Relaxed structures from a DFT study of an N dangling bond (backed by two Ga and one Al) near the interface of Si3N4 on the polar faces of Al0.25Ga0.75N

They can include metastable forms and reference structures, such as a clean host or a free molecule. Learned potentials proposed many of the starting structures, and made any amorphous part.

A periodic cell (Al20Ga55H20N146Si50, net moment 1 μB), relaxed in r2SCAN:
291
Lattice="11.4786 0 0 -0.4415 11.4701 0 -0.3003 -0.2072 23.7841" pbc="T T T"
N 10.195 1.227 0.507
N 0.037 6.636 0.531
N 7.526 10.423 0.625
N 9.165 4.418 0.692
N 6.989 2 0.791
N 3.819 2.73 0.843
N 0.748 3.535 0.844
N 6.083 5.033 0.767
N 2.116 8.907 0.833
N 10.57 9.685 0.786
N 4.269 11.097 0.803
N 1.628 0.432 0.947
N 3.098 5.819 0.937
N 8.309 7.367 0.901
N 5.232 8.055 0.877
Ga 8.733 2.51 1.246
Ga 6.576 0.251 1.297
Ga 10.147 7.86 1.316
Al 9.237 10.972 1.255
Al 0.403 1.695 1.368
Ga 5.678 3.19 1.398
Ga 10.945 4.878 1.402
Al 4.763 6.282 1.439
Ga 1.788 7.059 1.367
Ga 6.996 8.698 1.409
Al 0.841 10.202 1.414
Ga 3.349 0.915 1.456
Ga 2.574 4.114 1.46
Ga 7.821 5.574 1.456
Ga 3.893 9.336 1.491
N 8.789 2.527 3.25
N 9.213 10.939 3.176
N 6.543 0.191 3.28
N 0.357 1.765 3.278
N 10.959 4.856 3.312
N 10.101 7.853 3.269
N 6.949 8.642 3.347
N 0.857 10.086 3.319
N 3.487 0.967 3.394
N 5.656 3.326 3.354
N 2.571 4.07 3.406
N 7.819 5.556 3.37
N 4.824 6.338 3.36
N 1.73 7.122 3.364
N 3.891 9.325 3.411
Ga 1.682 0.454 3.926
Ga 10.089 1.244 3.922
Ga 6.993 2.002 3.89
Al 3.04 5.843 3.921
Ga 8.318 7.367 3.937
Ga 10.538 9.66 3.908
Ga 7.452 10.438 3.932
Ga 3.898 2.767 3.99
Ga 0.801 3.53 3.969
Ga 9.197 4.295 3.953
Al 6.081 5.062 3.97
Ga -0.038 6.62 3.986
Al 5.227 8.093 3.975
Al 2.134 8.864 3.991
Ga 4.359 11.152 3.997
N 2.997 5.855 5.846
N 1.691 0.467 5.894
N 10.093 1.231 5.878
N 6.983 1.956 5.874
N 3.892 2.76 5.93
N 0.772 3.554 5.922
N 9.249 4.309 5.899
N 6.103 5.05 5.854
N -0.035 6.569 5.936
N 8.328 7.375 5.881
N 5.2 8.14 5.862
N 2.162 8.86 5.891
N 10.531 9.661 5.862
N 7.42 10.461 5.889
N 4.375 11.138 5.958
Al 6.548 0.218 6.516
Ga 8.754 2.502 6.498
Ga 5.671 3.262 6.524
Ga 2.568 4.062 6.524
Al 10.978 4.811 6.522
Ga 7.87 5.571 6.485
Ga 4.775 6.333 6.508
Al 1.718 7.105 6.49
Ga 10.105 7.884 6.518
Ga 6.976 8.654 6.493
Al 3.898 9.374 6.504
Ga 0.827 10.151 6.543
Ga 9.205 10.923 6.53
Ga 3.457 0.968 6.553
Ga 0.38 1.745 6.553
N 6.537 0.221 8.422
N 8.754 2.508 8.444
N 10.989 4.799 8.418
N 7.825 5.564 8.424
N 1.723 7.103 8.38
N 6.944 8.634 8.438
N 3.923 9.336 8.399
N 3.423 1.006 8.519
N 0.414 1.708 8.525
N 5.632 3.29 8.485
N 2.61 4.015 8.485
N 4.826 6.325 8.469
N 10.101 7.918 8.462
N 0.843 10.197 8.517
N 9.208 10.921 8.484
Ga 9.195 4.319 9.024
Al 6.105 5.041 9.046
Ga -0.043 6.612 9.026
Ga 8.312 7.368 9.013
Al 5.221 8.099 9.026
Ga 10.083 1.242 9.105
Ga 6.979 2.003 9.088
Al 3.898 2.763 9.1
Ga 0.84 3.525 9.133
Ga 3.021 5.823 9.091
Ga 2.155 8.865 9.108
Ga 7.425 10.415 9.081
Ga 4.311 11.14 9.062
Al 1.716 0.46 9.163
Ga 10.555 9.699 9.185
N 6.126 5.009 10.943
N 8.34 7.389 10.923
N 5.209 8.094 10.915
N 3.9 2.771 11.001
N 9.19 4.32 10.95
N 2.964 5.849 11.041
N -0.021 6.652 10.95
N 7.428 10.417 11.044
N 4.264 11.055 11.005
N 1.684 0.459 11.088
N 10.065 1.302 11.052
N 7.037 1.985 11.062
N 0.816 3.503 11.134
N 2.179 8.813 11.079
N 10.555 9.76 11.207
Ga 10.963 4.875 11.528
Ga 6.463 0.173 11.599
Al 8.783 2.586 11.58
Ga 5.667 3.235 11.631
Ga 7.857 5.629 11.586
Ga 4.783 6.281 11.564
Ga 10.093 7.908 11.609
Ga 6.98 8.603 11.568
Al 3.927 9.274 11.61
Ga 3.472 0.974 11.71
Al 0.35 1.713 11.652
Al 1.666 7.078 11.679
Ga 2.603 4.064 11.788
Ga 9.127 11.032 11.757
Ga 0.942 10.124 11.868
H 0.226 1.514 13.231
H 3.702 1.12 13.287
N 6.096 0.014 13.433
N 8.936 2.951 13.388
N 10.789 5.21 13.457
N 8.072 5.782 13.504
N 5.009 6.12 13.464
N 9.986 7.828 13.505
N 6.976 8.296 13.458
N 1.389 7.157 13.553
N 4.055 8.7 13.563
N 5.577 3.146 13.731
N 2.954 4.284 13.665
N 9.019 -0.001 13.809
N 1.57 9.835 13.819
H 6.551 3.396 13.942
H -0.019 4.544 13.874
Si 9.143 4.573 13.937
Si 8.389 7.429 14.021
H 4.255 9.636 13.957
Si -0.219 6.851 14.124
Si 5.488 7.63 14.058
Si 4.558 4.663 14.219
H 0.446 2.66 14.299
Si 2.38 8.348 14.323
H 9.321 10.976 14.358
Si 5.612 1.347 14.465
Si 6.956 11.181 14.503
Si 8.838 1.725 14.569
N 0.553 3.398 15.009
Si 2.175 3.907 15.129
Si 0.891 10.605 15.114
N 7.264 1.388 15.161
N 1.524 0.807 15.379
N 10.665 10.65 15.539
N 9.2 4.327 15.606
N 3.372 2.743 15.714
N 8.456 7.872 15.733
N 4.662 0.468 15.785
N 10.097 1.844 15.77
N 5.687 7.668 15.772
N 6.589 10.187 15.818
N -0.39 6.807 15.88
Si 10.617 3.466 16.03
N 4.712 4.839 15.953
N 2.803 8.051 16.015
Si -0.101 0.812 16.137
Si 3.023 1.181 16.147
H 9.045 5.125 16.206
N 1.947 5.26 16.263
Si 7.03 8.601 16.338
Si 4.546 3.344 16.848
Si 9.799 7.599 16.765
Si 4.365 7.934 16.764
N 1.274 10.021 16.755
Si 5.269 10.868 16.811
H 6.432 2.06 16.954
Si 0.493 5.763 17.016
Si 3.446 5.396 17.065
Si -0.374 10.203 17.161
N 4.235 9.581 17.402
N 11.066 4.223 17.473
Si 2.502 9.171 17.463
N 5.697 2.36 17.601
H 6.803 6.034 17.659
N 2.592 1.355 17.792
N 10.283 8.932 17.82
N -0.146 0.322 17.863
N 9.387 6.452 17.96
N 4.05 6.705 17.966
N 6.843 0.102 18.092
N 3.501 4.005 18.062
N 7.07 8.762 18.061
H 2.04 0.618 18.204
H 8.765 2.139 18.443
N 0.584 6.76 18.456
Si 7.908 5.979 18.626
Si 2.681 2.733 18.798
Si 7.334 10.339 18.849
Si 10.048 3.898 18.906
Si 5.906 1.275 19.048
N 9.636 2.215 18.964
N 8.341 4.424 19.185
Si 10.549 6.53 19.248
N 2.086 8.858 19.196
Si 10.373 0.709 19.271
N 8.965 10.703 19.392
Si 10.087 9.318 19.521
Si 6.478 8.118 19.633
Si 4.262 6.275 19.692
N 1.312 3.046 19.823
Si 1.597 7.277 19.797
N 4.992 -0.076 19.868
N 10.912 4.986 19.942
N 3.828 2.282 19.975
N 5.412 4.893 20.028
N 2.546 5.863 20.131
N 7.464 6.809 20.097
N 9.847 7.794 20.207
N 4.87 7.898 20.176
N 6.405 2.478 20.251
Si 7.101 4.049 20.296
N 6.651 9.695 20.302
N 2.127 0.328 20.356
Si 1.7 10.071 20.445
Si 1.12 4.664 20.468
N -0.051 9.898 20.481
Si 4.895 3.359 20.625
Si 3.762 0.728 20.669
Si 4.835 9.738 20.731
Si 1.121 1.615 20.903
N 10.985 0.979 20.984
H -0.4 10.735 20.971
H 8.705 -0.12 21.073
Si 8.641 7.28 21.302
N 0.68 7.373 21.409
H 0.152 8.246 21.377
N 3.09 9.88 21.55
N 7.341 4.335 22.038
N 8.589 0.075 22.07
N 0.764 4.837 22.183
N 9.529 6.024 22.223
N 7.945 8.603 22.185
N 4.495 3.646 22.276
N 4.021 0.944 22.352
Si 9.818 1.244 22.443
N 1.652 2.31 22.398
N 10.104 3.038 22.403
H 5.455 6.14 22.395
N 5.422 10.131 22.363
Si -0.167 6.247 22.5
Si 7.15 10.134 22.585
Si 8.943 4.385 22.705
Si 5.753 4.752 22.798
Si 3.941 10.825 22.843
Si 3.4 2.423 22.908
Si 0.361 3.361 22.903
H 10.311 9.479 23.547
H 4.908 7.899 23.639
H 1.892 8.683 23.595
H 7.94 7.188 23.669

A periodic cell (Al20Ga55H20N146Si50, net moment 1 μB), relaxed in HSE06:
291
Lattice="11.4786 0 0 -0.4415 11.4701 0 -0.3003 -0.2072 23.7841" pbc="T T T"
N 10.219 1.214 0.473
N 0.043 6.632 0.53
N 9.177 4.407 0.677
N 6.997 1.993 0.775
N 3.832 2.718 0.831
N 0.755 3.528 0.835
N 6.09 5.028 0.76
N 2.129 8.9 0.839
N 10.584 9.677 0.807
N 4.292 11.081 0.773
N 8.315 7.361 0.908
N 5.238 8.041 0.89
N 1.641 0.419 0.956
N 3.102 5.809 0.955
N 7.5 10.435 1.012
Ga 8.748 2.501 1.238
Ga 6.543 0.273 1.348
Ga 10.144 7.859 1.324
Al 9.284 10.977 1.273
Ga 3.364 0.9 1.44
Al 0.417 1.687 1.356
Ga 5.689 3.193 1.388
Ga 10.954 4.875 1.391
Ga 7.835 5.57 1.438
Al 4.766 6.27 1.445
Ga 1.79 7.052 1.369
Al 0.85 10.191 1.418
Ga 2.581 4.1 1.455
Ga 6.992 8.638 1.465
Ga 3.905 9.328 1.489
N 8.795 2.517 3.243
N 9.234 10.938 3.205
N 6.535 0.201 3.322
N 0.364 1.759 3.271
N 5.665 3.32 3.347
N 10.966 4.848 3.304
N 10.106 7.842 3.283
N 0.866 10.077 3.325
N 3.497 0.958 3.382
N 2.578 4.057 3.401
N 7.828 5.546 3.36
N 4.83 6.329 3.365
N 1.735 7.114 3.366
N 6.951 8.617 3.399
N 3.9 9.32 3.412
Ga 1.691 0.447 3.914
Ga 10.1 1.243 3.927
Ga 7.001 2.007 3.906
Ga 9.205 4.288 3.945
Al 3.045 5.832 3.915
Ga 10.55 9.646 3.918
Ga 7.456 10.431 3.935
Ga 3.907 2.758 3.984
Ga 0.806 3.524 3.962
Al 6.091 5.055 3.966
Ga -0.031 6.609 3.987
Ga 8.328 7.348 3.954
Al 5.224 8.081 3.993
Al 2.143 8.854 3.992
Ga 4.355 11.143 4.014
N 3.002 5.845 5.843
N 1.697 0.461 5.887
N 10.099 1.226 5.881
N 6.99 1.954 5.883
N 3.898 2.751 5.925
N 0.777 3.545 5.917
N 9.254 4.3 5.895
N 6.109 5.042 5.852
N -0.03 6.56 5.937
N 8.335 7.363 5.895
N 5.199 8.13 5.876
N 2.167 8.852 5.893
N 10.537 9.652 5.87
N 7.425 10.454 5.895
N 4.375 11.13 5.969
Al 6.553 0.211 6.518
Ga 0.387 1.737 6.55
Ga 8.762 2.497 6.502
Ga 5.673 3.256 6.524
Ga 2.572 4.053 6.518
Al 10.984 4.802 6.519
Ga 7.875 5.56 6.488
Ga 4.778 6.322 6.506
Al 1.724 7.094 6.486
Ga 10.112 7.874 6.523
Ga 6.979 8.646 6.493
Al 3.901 9.365 6.511
Ga 0.833 10.146 6.541
Ga 9.21 10.916 6.53
Ga 3.458 0.963 6.554
N 6.54 0.215 8.425
N 8.758 2.501 8.445
N 10.992 4.791 8.415
N 7.828 5.554 8.425
N 1.727 7.095 8.377
N 6.947 8.627 8.439
N 3.925 9.329 8.404
N 3.426 0.999 8.518
N 0.417 1.7 8.521
N 5.634 3.283 8.484
N 2.613 4.008 8.479
N 4.829 6.316 8.468
N 10.105 7.91 8.466
N 0.846 10.189 8.514
N 9.211 10.914 8.485
Ga 9.199 4.31 9.023
Al 6.108 5.033 9.046
Ga -0.039 6.604 9.022
Ga 8.314 7.36 9.012
Al 5.225 8.089 9.024
Ga 10.088 1.235 9.102
Ga 6.982 1.997 9.086
Al 3.9 2.757 9.097
Ga 0.844 3.516 9.126
Ga 3.024 5.815 9.088
Ga 2.156 8.857 9.104
Ga 7.428 10.408 9.08
Ga 4.314 11.132 9.058
Al 1.719 0.452 9.159
Ga 10.559 9.692 9.184
N 9.194 4.313 10.949
N 6.127 5.001 10.942
N -0.02 6.643 10.947
N 8.341 7.381 10.921
N 5.212 8.084 10.913
N 10.067 1.295 11.046
N 3.902 2.765 10.998
N 2.965 5.843 11.036
N 7.43 10.41 11.045
N 4.267 11.046 11
N 1.686 0.451 11.082
N 7.038 1.979 11.058
N 0.82 3.498 11.123
N 2.178 8.807 11.074
N 10.556 9.754 11.206
Ga 10.967 4.866 11.524
Ga 6.465 0.167 11.595
Al 0.354 1.708 11.64
Al 8.786 2.579 11.575
Ga 5.669 3.228 11.626
Ga 7.86 5.62 11.581
Ga 4.783 6.272 11.56
Ga 10.095 7.899 11.605
Ga 6.982 8.594 11.565
Al 3.927 9.263 11.599
Ga 3.475 0.965 11.699
Al 1.667 7.072 11.675
Ga 2.604 4.058 11.781
Ga 9.13 11.027 11.751
Ga 0.941 10.117 11.862
H 0.238 1.508 13.219
H 3.701 1.115 13.282
N 6.098 0.025 13.43
N 8.94 2.946 13.382
N 10.794 5.2 13.452
N 8.075 5.77 13.497
N 5.009 6.105 13.459
N 1.384 7.158 13.549
N 9.982 7.814 13.499
N 6.973 8.278 13.454
N 4.052 8.688 13.555
N 5.57 3.138 13.733
N 2.948 4.28 13.66
N 9.018 0.005 13.809
N 1.566 9.833 13.816
H 6.541 3.393 13.945
H -0.02 4.536 13.875
Si 9.15 4.566 13.928
H 4.257 9.621 13.945
Si 8.387 7.412 14.015
Si 5.484 7.616 14.048
Si -0.223 6.841 14.117
Si 4.548 4.653 14.218
H 0.451 2.651 14.309
Si 2.376 8.348 14.315
H 9.317 10.984 14.361
Si 5.613 1.354 14.461
Si 6.955 11.193 14.497
Si 8.842 1.727 14.568
N 0.554 3.393 15.01
Si 2.173 3.91 15.127
Si 0.893 10.605 15.113
N 7.264 1.391 15.157
N 1.525 0.806 15.383
N 10.669 10.655 15.536
N 9.203 4.318 15.595
N 3.367 2.747 15.71
N 8.453 7.859 15.725
N 4.662 0.479 15.776
N 10.101 1.842 15.766
N 5.684 7.664 15.761
N 6.587 10.187 15.802
N -0.396 6.791 15.87
Si 10.616 3.463 16.026
N 4.696 4.839 15.951
N 2.803 8.051 16.008
Si -0.098 0.811 16.139
Si 3.024 1.185 16.145
H 9.037 5.108 16.202
N 1.939 5.258 16.258
Si 7.028 8.598 16.314
Si 4.529 3.348 16.846
Si 9.798 7.586 16.756
Si 4.366 7.937 16.751
N 1.275 10.022 16.751
Si 5.268 10.873 16.79
H 6.411 2.061 16.939
Si 0.482 5.755 17.01
Si 3.433 5.4 17.06
Si -0.374 10.202 17.155
Si 2.502 9.167 17.448
N 4.233 9.584 17.381
N 11.06 4.219 17.469
N 5.682 2.363 17.589
H 6.803 6.063 17.709
N 2.587 1.361 17.789
N 10.29 8.92 17.797
N -0.151 0.318 17.864
N 9.394 6.439 17.954
N 4.046 6.709 17.956
N 7.067 8.782 18.034
N 6.835 0.122 18.058
N 3.491 4.011 18.064
H 2.024 0.626 18.189
N 0.593 6.753 18.444
H 8.742 2.147 18.522
Si 7.924 6.002 18.662
Si 2.672 2.733 18.798
Si 7.353 10.368 18.779
Si 10.055 3.898 18.907
Si 5.893 1.285 19.024
N 9.646 2.215 18.98
N 8.35 4.436 19.203
Si 10.561 6.523 19.239
N 2.102 8.85 19.185
Si 10.358 0.69 19.279
N 8.971 10.682 19.368
Si 10.097 9.305 19.496
Si 6.497 8.133 19.599
Si 4.267 6.284 19.675
N 4.978 -0.069 19.831
N 1.303 3.034 19.829
Si 1.597 7.27 19.786
N 10.929 4.983 19.934
N 3.821 2.29 19.974
N 5.418 4.909 20.031
N 2.556 5.865 20.125
N 7.49 6.86 20.118
N 4.886 7.928 20.135
N 6.395 2.489 20.233
N 9.881 7.784 20.184
N 6.648 9.751 20.231
Si 7.101 4.059 20.298
N 2.131 0.323 20.358
N -0.034 9.892 20.446
Si 1.709 10.066 20.424
Si 1.123 4.663 20.468
Si 4.892 3.37 20.614
Si 3.764 0.732 20.658
Si 4.779 9.739 20.674
Si 1.122 1.603 20.907
N 10.982 0.938 21.002
H -0.389 10.708 20.958
Si 8.683 7.366 21.339
H 0.144 8.223 21.349
N 0.689 7.363 21.397
N 3.121 9.887 21.525
Si 7.223 10.066 21.887
N 7.344 4.327 22.036
N 8.369 0.25 22.089
N 0.772 4.828 22.181
N 9.545 6.023 22.215
N 8.174 8.707 22.232
N 4.053 0.94 22.336
N 4.501 3.644 22.268
N 5.497 10.131 22.295
H 7.576 0.808 22.428
Si 9.812 1.251 22.388
N 1.661 2.297 22.396
N 10.104 3.033 22.383
H 5.455 6.138 22.391
Si -0.169 6.237 22.492
Si 8.956 4.401 22.689
Si 5.759 4.75 22.79
Si 4.019 10.823 22.811
Si 3.414 2.414 22.896
Si 0.364 3.35 22.895
H 1.896 8.68 23.603
H 10.25 9.443 23.57
H 7.973 7.309 23.681
H 4.943 7.883 23.655

A periodic cell (Al20Ga55H20N146Si50, charge -1), relaxed in HSE06:
291
Lattice="11.4786 0 0 -0.4415 11.4701 0 -0.3003 -0.2072 23.7841" pbc="T T T"
N 10.195 1.222 0.519
N 0.038 6.634 0.531
N 9.169 4.409 0.689
N 7.515 10.42 0.657
N 6.992 1.999 0.829
N 3.821 2.728 0.839
N 0.752 3.532 0.842
N 6.085 5.03 0.769
N 2.119 8.909 0.845
N 10.575 9.685 0.818
N 4.275 11.092 0.794
N 8.316 7.362 0.938
N 5.24 8.053 0.896
N 1.631 0.431 0.974
N 3.1 5.819 0.975
Ga 8.742 2.509 1.242
Ga 6.589 0.237 1.288
Ga 10.138 7.861 1.323
Al 9.229 10.963 1.262
Ga 3.362 0.909 1.446
Al 0.401 1.692 1.371
Ga 5.679 3.194 1.395
Ga 10.946 4.879 1.39
Ga 7.829 5.582 1.439
Al 4.771 6.282 1.445
Ga 1.782 7.061 1.367
Ga 7.012 8.694 1.427
Al 0.838 10.201 1.424
Ga 2.574 4.106 1.457
Ga 3.902 9.335 1.49
N 9.214 10.937 3.194
N 6.542 0.189 3.289
N 0.357 1.765 3.285
N 8.793 2.526 3.257
N 10.961 4.855 3.309
N 10.107 7.85 3.291
N 0.859 10.085 3.332
N 3.493 0.966 3.393
N 5.655 3.327 3.359
N 2.571 4.065 3.409
N 7.822 5.552 3.369
N 4.83 6.337 3.37
N 1.729 7.122 3.37
N 6.949 8.641 3.373
N 3.893 9.326 3.416
Ga 1.687 0.454 3.914
Ga 10.089 1.241 3.921
Ga 6.994 2 3.877
Ga 9.198 4.295 3.947
Al 3.042 5.841 3.908
Ga 8.319 7.362 3.934
Ga 10.539 9.656 3.911
Ga 7.449 10.438 3.935
Ga 3.901 2.766 3.987
Ga 0.799 3.532 3.964
Al 6.087 5.06 3.968
Ga -0.036 6.616 3.987
Al 5.228 8.093 3.979
Al 2.138 8.861 3.992
Ga 4.363 11.151 3.996
N 2.998 5.852 5.843
N 1.693 0.466 5.891
N 10.094 1.229 5.882
N 6.984 1.956 5.873
N 3.892 2.758 5.931
N 0.772 3.552 5.922
N 9.25 4.307 5.901
N 6.105 5.048 5.856
N -0.034 6.565 5.941
N 8.329 7.372 5.887
N 5.199 8.137 5.87
N 2.163 8.858 5.895
N 10.531 9.66 5.87
N 7.421 10.46 5.898
N 4.375 11.136 5.962
Al 6.549 0.217 6.514
Ga 3.457 0.967 6.549
Ga 0.381 1.743 6.547
Ga 8.755 2.501 6.493
Ga 5.671 3.259 6.517
Ga 2.568 4.06 6.517
Al 10.979 4.808 6.52
Ga 7.871 5.57 6.482
Ga 4.774 6.33 6.501
Al 1.721 7.1 6.485
Ga 10.105 7.881 6.516
Ga 6.976 8.653 6.489
Al 3.9 9.372 6.502
Ga 0.828 10.151 6.538
Ga 9.206 10.921 6.53
N 6.537 0.221 8.424
N 8.753 2.506 8.442
N 10.989 4.796 8.418
N 7.825 5.561 8.424
N 1.724 7.1 8.378
N 6.944 8.632 8.438
N 3.923 9.334 8.4
N 3.423 1.004 8.518
N 0.413 1.706 8.522
N 5.631 3.288 8.482
N 2.61 4.014 8.48
N 4.825 6.323 8.466
N 10.101 7.916 8.464
N 0.842 10.194 8.514
N 9.207 10.918 8.486
Ga 9.194 4.315 9.02
Al 6.104 5.039 9.043
Ga -0.043 6.61 9.021
Ga 8.31 7.365 9.01
Al 5.221 8.095 9.022
Ga 10.083 1.24 9.1
Ga 6.978 2.003 9.084
Al 3.897 2.762 9.095
Ga 0.841 3.521 9.126
Ga 3.021 5.821 9.088
Ga 2.154 8.863 9.102
Ga 7.424 10.414 9.08
Ga 4.311 11.137 9.057
Al 1.715 0.457 9.156
Ga 10.556 9.697 9.184
N 9.191 4.318 10.947
N 6.124 5.006 10.941
N -0.023 6.648 10.946
N 8.339 7.386 10.919
N 5.208 8.089 10.911
N 10.063 1.299 11.046
N 3.899 2.77 10.997
N 2.962 5.848 11.038
N 7.426 10.415 11.045
N 4.265 11.05 11
N 1.681 0.454 11.078
N 7.034 1.985 11.057
N 0.816 3.502 11.125
N 2.175 8.812 11.073
N 10.552 9.758 11.207
Ga 10.964 4.871 11.526
Ga 6.462 0.173 11.598
Al 0.35 1.711 11.639
Al 8.783 2.584 11.574
Ga 5.665 3.233 11.629
Ga 7.857 5.625 11.582
Ga 4.78 6.277 11.563
Ga 10.092 7.904 11.606
Ga 6.979 8.598 11.566
Al 3.924 9.268 11.602
Ga 3.469 0.969 11.698
Al 1.663 7.078 11.678
Ga 2.601 4.063 11.786
Ga 9.126 11.032 11.755
Ga 0.939 10.121 11.867
H 0.237 1.51 13.217
H 3.675 1.113 13.277
N 6.098 0.035 13.432
N 8.94 2.949 13.38
N 10.792 5.205 13.455
N 8.074 5.773 13.496
N 5.008 6.11 13.46
N 9.979 7.817 13.498
N 6.971 8.279 13.451
N 1.38 7.163 13.55
N 4.05 8.692 13.555
N 5.567 3.143 13.735
N 2.943 4.29 13.664
N 9.018 0.006 13.81
N 1.564 9.836 13.817
H 6.537 3.399 13.946
H -0.022 4.541 13.88
Si 9.149 4.57 13.93
H 4.254 9.624 13.95
Si 8.384 7.418 14.019
Si -0.227 6.848 14.125
Si 5.483 7.621 14.055
Si 4.544 4.659 14.224
H 0.454 2.655 14.316
Si 2.376 8.351 14.322
H 9.317 10.987 14.363
Si 5.619 1.359 14.474
Si 6.954 11.194 14.503
Si 8.845 1.73 14.568
N 0.553 3.401 15.012
Si 2.171 3.92 15.137
Si 0.893 10.605 15.119
N 7.27 1.396 15.159
N 1.527 0.807 15.383
N 10.669 10.655 15.537
N 9.2 4.319 15.595
N 3.365 2.753 15.709
N 8.452 7.864 15.723
N 4.664 0.486 15.777
N 10.107 1.846 15.76
N 5.684 7.669 15.763
N 6.582 10.186 15.801
N -0.402 6.803 15.876
Si 10.616 3.468 16.031
N 4.69 4.844 15.953
N 2.803 8.054 16.008
Si -0.096 0.812 16.141
Si 3.025 1.192 16.148
H 9.029 5.106 16.206
N 1.932 5.265 16.269
Si 7.029 8.601 16.331
Si 9.789 7.596 16.77
Si 4.367 7.939 16.761
N 1.271 10.019 16.751
Si 5.272 10.877 16.804
H 6.411 2.062 16.949
Si 4.529 3.352 16.851
Si 0.472 5.766 17.024
Si 3.429 5.405 17.07
Si -0.377 10.204 17.163
N 4.228 9.589 17.38
N 11.053 4.231 17.47
Si 2.5 9.168 17.457
N 5.679 2.366 17.593
H 6.806 6.046 17.684
N 2.594 1.37 17.791
N 10.277 8.932 17.812
N -0.146 0.325 17.857
N 9.389 6.45 17.965
N 4.04 6.713 17.96
N 7.076 8.763 18.039
N 6.829 0.121 18.061
N 3.492 4.013 18.064
H 2.058 0.626 18.21
H 8.743 2.155 18.497
N 0.573 6.767 18.454
Si 7.909 6.007 18.657
Si 2.679 2.739 18.809
Si 7.306 10.346 18.83
Si 10.044 3.912 18.909
Si 5.896 1.284 19.039
N 9.645 2.227 18.956
N 8.343 4.44 19.197
N 2.087 8.856 19.183
Si 10.368 0.71 19.269
Si 10.54 6.545 19.266
N 8.954 10.71 19.369
Si 10.071 9.32 19.516
Si 6.483 8.142 19.64
Si 4.268 6.294 19.693
N 1.302 3.052 19.82
Si 1.59 7.277 19.788
N 4.989 -0.047 19.855
N 10.921 4.993 19.936
N 3.809 2.295 19.997
N 5.407 4.904 20.037
N 2.543 5.868 20.122
N 7.469 6.835 20.114
N 6.397 2.497 20.231
N 9.836 7.804 20.215
N 4.869 7.904 20.162
N 2.126 0.335 20.344
Si 7.093 4.072 20.3
N 6.612 9.732 20.251
N -0.044 9.905 20.447
Si 1.707 10.076 20.426
Si 1.119 4.673 20.467
Si 4.893 3.364 20.625
Si 3.759 0.726 20.675
Si 4.868 9.767 20.708
Si 1.12 1.619 20.895
H -0.393 10.732 20.949
N 10.988 0.975 20.977
H 8.304 11.284 21.092
H 0.125 8.225 21.349
Si 8.627 7.336 21.367
N 0.668 7.364 21.392
N 3.109 9.909 21.519
N 7.341 4.328 22.041
N 8.632 0.015 22.087
N 0.769 4.83 22.184
N 9.543 5.993 22.212
N 4.502 3.641 22.28
N 8.044 8.544 22.35
N 4.029 0.938 22.356
Si 9.823 1.217 22.446
N 1.655 2.304 22.394
N 10.107 3.017 22.412
H 5.447 6.136 22.398
N 5.447 10.102 22.361
Si -0.185 6.231 22.488
Si 7.206 10.021 22.585
Si 8.953 4.385 22.696
Si 5.758 4.75 22.796
Si 3.976 10.815 22.828
Si 3.405 2.418 22.9
Si 0.357 3.35 22.897
H 1.886 8.694 23.609
H 10.252 9.455 23.58
H 7.979 7.368 23.701
H 4.934 7.899 23.66
